Relaxed structures from a DFT study of the reaction H* + H* → H2(g) (recombinative desorption) at neighbouring atoms of two dimers in one row (Si-H and Si-H) on H-covered Si(001)-2×1, with one Ga atom in the nearest like top site that isn't bonded to the site

They can include metastable forms and reference structures, such as a clean host or a free molecule. Learned potentials proposed many of the starting structures, and made any amorphous part.

A slab (GaH47Si111), relaxed in r2SCAN+rVV10 with the first 64 atoms held:
159
Lattice="15.3748 0 0 0 15.3748 0 0 0 25" pbc="T T F"
H 1.922 0.789 6
H 5.766 0.789 6
H 9.609 0.789 6
H 13.453 0.789 6
H 1.922 3.055 6
H 5.766 3.055 6
H 9.609 3.055 6
H 13.453 3.055 6
H 1.922 4.633 6
H 5.766 4.633 6
H 9.609 4.633 6
H 13.453 4.633 6
H 1.922 6.899 6
H 5.766 6.899 6
H 9.609 6.899 6
H 13.453 6.899 6
H 1.922 8.476 6
H 5.766 8.476 6
H 9.609 8.476 6
H 13.453 8.476 6
H 1.922 10.742 6
H 5.766 10.742 6
H 9.609 10.742 6
H 13.453 10.742 6
H 1.922 12.32 6
H 5.766 12.32 6
H 9.609 12.32 6
H 13.453 12.32 6
H 1.922 14.586 6
H 5.766 14.586 6
H 9.609 14.586 6
H 13.453 14.586 6
Si 1.922 1.922 6.968
Si 5.766 1.922 6.968
Si 9.609 1.922 6.968
Si 13.453 1.922 6.968
Si 1.922 5.766 6.968
Si 5.766 5.766 6.968
Si 9.609 5.766 6.968
Si 13.453 5.766 6.968
Si 1.922 9.609 6.968
Si 5.766 9.609 6.968
Si 9.609 9.609 6.968
Si 13.453 9.609 6.968
Si 1.922 13.453 6.968
Si 5.766 13.453 6.968
Si 9.609 13.453 6.968
Si 13.453 13.453 6.968
Si 0 1.922 8.327
Si 3.844 1.922 8.327
Si 7.687 1.922 8.327
Si 11.531 1.922 8.327
Si 0 5.766 8.327
Si 3.844 5.766 8.327
Si 7.687 5.766 8.327
Si 11.531 5.766 8.327
Si 0 9.609 8.327
Si 3.844 9.609 8.327
Si 7.687 9.609 8.327
Si 11.531 9.609 8.327
Si 0 13.453 8.327
Si 3.844 13.453 8.327
Si 7.687 13.453 8.327
Si 11.531 13.453 8.327
Si 7.657 0.002 9.687
Si 11.561 0.002 9.686
Si 3.88 3.844 9.687
Si 7.657 3.844 9.689
Si 11.556 3.844 9.694
Si 15.34 3.844 9.683
Si 3.872 7.691 9.678
Si 7.657 7.686 9.687
Si 11.561 7.686 9.686
Si 15.344 7.689 9.68
Si 3.877 11.531 9.683
Si 7.655 11.531 9.683
Si 11.568 11.531 9.681
Si 15.344 11.531 9.683
Si 3.872 15.371 9.678
Si 15.344 15.373 9.68
Si 9.61 0.01 10.971
Si 1.922 3.844 10.956
Si 9.602 3.844 10.982
Si 1.921 7.689 10.956
Si 9.61 7.678 10.972
Si 1.923 11.531 10.957
Si 9.613 11.531 10.95
Si 1.921 15.373 10.956
Si 5.771 3.844 11.133
Si 13.453 3.844 11.127
Si 5.757 7.696 11.113
Si 13.458 7.692 11.117
Si 5.765 11.531 11.124
Si 13.456 11.531 11.122
Si 5.757 15.366 11.113
Si 13.458 15.37 11.117
Si 1.92 1.921 12.27
Si 9.604 1.926 12.316
Si 1.92 5.767 12.27
Si 9.604 5.761 12.315
Si 1.924 9.61 12.273
Si 9.614 9.612 12.27
Si 9.614 13.45 12.27
Si 1.924 13.453 12.273
Si 5.753 1.902 12.514
Si 13.463 1.911 12.517
Si 5.753 5.785 12.514
Si 13.463 5.777 12.517
Si 5.766 9.611 12.526
Si 13.458 9.611 12.522
Si 5.766 13.451 12.525
Si 13.458 13.452 12.522
Si 7.742 1.841 13.792
Si 0.111 1.919 13.764
Si 3.731 1.918 13.761
Si 11.455 1.921 13.781
Si 0.111 5.768 13.764
Si 3.731 5.77 13.761
Si 7.742 5.847 13.792
Si 11.455 5.767 13.781
Si 0.111 9.61 13.766
Si 3.736 9.61 13.767
Si 7.801 9.628 13.761
Si 11.428 9.612 13.761
Si 7.801 13.434 13.76
Si 0.111 13.452 13.766
Si 3.736 13.452 13.767
Si 11.428 13.45 13.761
Ga 8.563 3.844 14.738
Si 0.717 -0.001 14.986
Si 3.125 -0.001 14.986
Si 0.719 3.844 14.98
Si 3.129 3.844 14.978
Si 10.977 3.844 15.041
Si 0.717 7.688 14.985
Si 3.125 7.689 14.986
Si 8.419 7.735 14.993
Si 10.827 7.694 14.988
Si 0.718 11.531 14.986
Si 3.127 11.531 14.987
Si 8.412 11.531 14.985
Si 10.82 11.531 14.984
Si 8.419 15.327 14.993
Si 10.827 15.369 14.988
H 0.18 -0.001 16.379
H 3.662 0.003 16.379
H 0.187 3.844 16.375
H 3.663 3.844 16.372
H 11.549 3.844 16.419
H 0.18 7.687 16.379
H 3.662 7.686 16.379
H 7.889 7.743 16.388
H 11.357 7.71 16.384
H 0.182 11.53 16.38
H 3.662 11.531 16.38
H 7.874 11.532 16.377
H 11.358 11.531 16.377
H 7.888 15.317 16.388
H 11.357 15.352 16.384

A slab (GaH45Si111), relaxed in r2SCAN+rVV10 with the first 64 atoms held:
157
Lattice="15.3748 0 0 0 15.3748 0 0 0 25" pbc="T T F"
H 1.922 0.789 6
H 5.766 0.789 6
H 9.609 0.789 6
H 13.453 0.789 6
H 1.922 3.055 6
H 5.766 3.055 6
H 9.609 3.055 6
H 13.453 3.055 6
H 1.922 4.633 6
H 5.766 4.633 6
H 9.609 4.633 6
H 13.453 4.633 6
H 1.922 6.899 6
H 5.766 6.899 6
H 9.609 6.899 6
H 13.453 6.899 6
H 1.922 8.476 6
H 5.766 8.476 6
H 9.609 8.476 6
H 13.453 8.476 6
H 1.922 10.742 6
H 5.766 10.742 6
H 9.609 10.742 6
H 13.453 10.742 6
H 1.922 12.32 6
H 5.766 12.32 6
H 9.609 12.32 6
H 13.453 12.32 6
H 1.922 14.586 6
H 5.766 14.586 6
H 9.609 14.586 6
H 13.453 14.586 6
Si 1.922 1.922 6.968
Si 5.766 1.922 6.968
Si 9.609 1.922 6.968
Si 13.453 1.922 6.968
Si 1.922 5.766 6.968
Si 5.766 5.766 6.968
Si 9.609 5.766 6.968
Si 13.453 5.766 6.968
Si 1.922 9.609 6.968
Si 5.766 9.609 6.968
Si 9.609 9.609 6.968
Si 13.453 9.609 6.968
Si 1.922 13.453 6.968
Si 5.766 13.453 6.968
Si 9.609 13.453 6.968
Si 13.453 13.453 6.968
Si 0 1.922 8.327
Si 3.844 1.922 8.327
Si 7.687 1.922 8.327
Si 11.531 1.922 8.327
Si 0 5.766 8.327
Si 3.844 5.766 8.327
Si 7.687 5.766 8.327
Si 11.531 5.766 8.327
Si 0 9.609 8.327
Si 3.844 9.609 8.327
Si 7.687 9.609 8.327
Si 11.531 9.609 8.327
Si 0 13.453 8.327
Si 3.844 13.453 8.327
Si 7.687 13.453 8.327
Si 11.531 13.453 8.327
Si 7.658 0.002 9.687
Si 11.564 0.002 9.684
Si 3.88 3.843 9.686
Si 7.658 3.844 9.689
Si 11.56 3.843 9.69
Si 15.342 3.843 9.682
Si 3.871 7.691 9.678
Si 7.658 7.686 9.689
Si 11.556 7.687 9.691
Si 15.342 7.689 9.679
Si 3.876 11.531 9.682
Si 7.656 11.53 9.685
Si 11.564 11.53 9.684
Si 15.343 11.531 9.682
Si 3.872 15.372 9.677
Si 15.345 15.373 9.679
Si 1.922 -0.001 10.956
Si 9.613 0.012 10.967
Si 1.922 3.844 10.955
Si 9.606 3.842 10.977
Si 1.92 7.689 10.955
Si 9.605 7.678 10.985
Si 1.922 11.532 10.957
Si 9.61 11.526 10.961
Si 5.77 3.843 11.13
Si 13.456 3.843 11.124
Si 5.756 7.696 11.112
Si 13.457 7.692 11.117
Si 5.764 11.532 11.123
Si 13.456 11.531 11.122
Si 5.757 15.369 11.111
Si 13.46 15.371 11.115
Si 1.921 1.921 12.27
Si 9.606 1.927 12.311
Si 1.92 5.767 12.269
Si 9.609 5.755 12.318
Si 1.92 9.61 12.272
Si 9.614 9.61 12.299
Si 1.923 13.453 12.273
Si 9.619 13.451 12.268
Si 5.752 1.904 12.512
Si 13.464 1.911 12.515
Si 5.747 5.784 12.51
Si 13.466 5.774 12.513
Si 5.753 9.612 12.522
Si 13.46 9.611 12.522
Si 5.76 13.453 12.521
Si 13.46 13.454 12.52
Si 7.745 1.847 13.785
Si 0.111 1.92 13.763
Si 3.731 1.918 13.761
Si 11.456 1.922 13.778
Si 0.111 5.767 13.763
Si 3.729 5.77 13.762
Si 7.734 5.843 13.786
Si 11.463 5.763 13.779
Si 0.11 9.61 13.767
Si 3.729 9.61 13.768
Si 7.768 9.633 13.781
Si 11.442 9.61 13.774
Si 7.794 13.449 13.75
Si 0.111 13.453 13.766
Si 3.734 13.453 13.768
Si 11.433 13.455 13.759
Ga 8.567 3.846 14.737
Si 8.438 7.728 14.935
Si 8.433 11.545 14.927
Si 0.718 0 14.986
Si 3.125 0 14.986
Si 0.719 3.843 14.98
Si 3.129 3.844 14.978
Si 10.98 3.843 15.04
Si 0.716 7.687 14.986
Si 3.123 7.688 14.987
Si 10.835 7.687 14.985
Si 0.717 11.532 14.986
Si 3.125 11.532 14.988
Si 10.831 11.536 14.983
Si 8.419 15.336 14.989
Si 10.827 15.371 14.986
H 0.18 0 16.379
H 3.663 0.003 16.379
H 0.187 3.843 16.375
H 3.663 3.844 16.372
H 11.55 3.84 16.418
H 0.178 7.686 16.378
H 3.661 7.686 16.38
H 11.349 7.694 16.387
H 0.18 11.532 16.379
H 3.66 11.532 16.381
H 11.359 11.547 16.379
H 7.886 15.324 16.383
H 11.355 15.355 16.382

A slab (GaH45Si111), relaxed in r2SCAN+rVV10 with the first 64 atoms held:
157
Lattice="15.3748 0 0 0 15.3748 0 0 0 25" pbc="T T F"
H 1.922 0.789 6
H 5.766 0.789 6
H 9.609 0.789 6
H 13.453 0.789 6
H 1.922 3.055 6
H 5.766 3.055 6
H 9.609 3.055 6
H 13.453 3.055 6
H 1.922 4.633 6
H 5.766 4.633 6
H 9.609 4.633 6
H 13.453 4.633 6
H 1.922 6.899 6
H 5.766 6.899 6
H 9.609 6.899 6
H 13.453 6.899 6
H 1.922 8.476 6
H 5.766 8.476 6
H 9.609 8.476 6
H 13.453 8.476 6
H 1.922 10.742 6
H 5.766 10.742 6
H 9.609 10.742 6
H 13.453 10.742 6
H 1.922 12.32 6
H 5.766 12.32 6
H 9.609 12.32 6
H 13.453 12.32 6
H 1.922 14.586 6
H 5.766 14.586 6
H 9.609 14.586 6
H 13.453 14.586 6
Si 1.922 1.922 6.968
Si 5.766 1.922 6.968
Si 9.609 1.922 6.968
Si 13.453 1.922 6.968
Si 1.922 5.766 6.968
Si 5.766 5.766 6.968
Si 9.609 5.766 6.968
Si 13.453 5.766 6.968
Si 1.922 9.609 6.968
Si 5.766 9.609 6.968
Si 9.609 9.609 6.968
Si 13.453 9.609 6.968
Si 1.922 13.453 6.968
Si 5.766 13.453 6.968
Si 9.609 13.453 6.968
Si 13.453 13.453 6.968
Si 0 1.922 8.327
Si 3.844 1.922 8.327
Si 7.687 1.922 8.327
Si 11.531 1.922 8.327
Si 0 5.766 8.327
Si 3.844 5.766 8.327
Si 7.687 5.766 8.327
Si 11.531 5.766 8.327
Si 0 9.609 8.327
Si 3.844 9.609 8.327
Si 7.687 9.609 8.327
Si 11.531 9.609 8.327
Si 0 13.453 8.327
Si 3.844 13.453 8.327
Si 7.687 13.453 8.327
Si 11.531 13.453 8.327
Si 7.658 0.002 9.688
Si 11.565 0.003 9.683
Si 3.875 3.843 9.68
Si 7.657 3.843 9.684
Si 11.567 3.842 9.685
Si 15.344 3.843 9.679
Si 3.876 7.695 9.679
Si 7.664 7.688 9.69
Si 11.569 7.688 9.682
Si 15.347 7.691 9.678
Si 3.869 11.534 9.68
Si 7.647 11.527 9.69
Si 11.545 11.52 9.702
Si 15.336 11.533 9.682
Si 3.877 15.372 9.681
Si 15.344 15.373 9.68
Si 1.922 -0.001 10.955
Si 1.922 3.844 10.955
Si 9.611 3.814 10.962
Si 1.924 7.694 10.955
Si 9.622 7.67 10.971
Si 1.916 11.538 10.956
Si 9.582 11.499 10.997
Si 9.614 15.364 10.965
Si 5.764 3.84 11.117
Si 13.46 3.841 11.121
Si 5.764 7.718 11.115
Si 13.463 7.703 11.116
Si 13.451 11.54 11.124
Si 5.751 11.552 11.122
Si 5.762 15.364 11.12
Si 13.458 15.366 11.118
Si 1.922 1.921 12.268
Si 9.609 1.911 12.307
Si 9.639 5.735 12.281
Si 1.924 5.77 12.266
Si 1.919 9.616 12.271
Si 9.598 13.442 12.28
Si 1.923 13.456 12.276
Si 9.611 9.551 12.356
Si 5.753 1.912 12.51
Si 13.465 1.91 12.514
Si 5.726 5.788 12.477
Si 13.485 5.778 12.499
Si 5.753 9.64 12.528
Si 13.463 9.624 12.524
Si 5.787 13.458 12.544
Si 13.442 13.454 12.533
Si 7.725 5.854 13.72
Si 0.113 1.921 13.762
Si 3.732 1.92 13.759
Si 7.745 1.872 13.783
Si 11.458 1.914 13.777
Si 0.12 5.771 13.762
Si 3.729 5.774 13.762
Si 11.485 5.764 13.757
Si 0.113 9.618 13.768
Si 3.726 9.625 13.768
Si 11.463 9.669 13.799
Si 7.819 13.403 13.789
Si 11.408 13.438 13.769
Si 0.105 13.457 13.764
Si 3.741 13.456 13.764
Si 7.717 9.865 13.865
Si 8.537 7.843 14.517
Ga 8.601 3.878 14.72
Si 10.877 7.709 14.941
Si 0.718 0.001 14.985
Si 3.126 0.001 14.984
Si 0.721 3.845 14.978
Si 3.131 3.845 14.976
Si 11.005 3.853 15.028
Si 0.721 7.694 14.983
Si 3.13 7.697 14.982
Si 0.716 11.54 14.989
Si 3.124 11.544 14.993
Si 10.737 11.554 15.023
Si 8.401 15.343 14.98
Si 10.812 15.368 14.985
Si 8.311 11.629 15.276
H 0.182 0.006 16.378
H 3.663 0.008 16.377
H 0.19 3.849 16.373
H 3.666 3.849 16.37
H 11.561 3.861 16.412
H 0.187 7.687 16.377
H 3.668 7.691 16.375
H 11.188 7.659 16.399
H 0.175 11.536 16.381
H 3.662 11.536 16.385
H 11.396 11.558 16.364
H 7.882 15.352 16.38
H 11.344 15.362 16.38
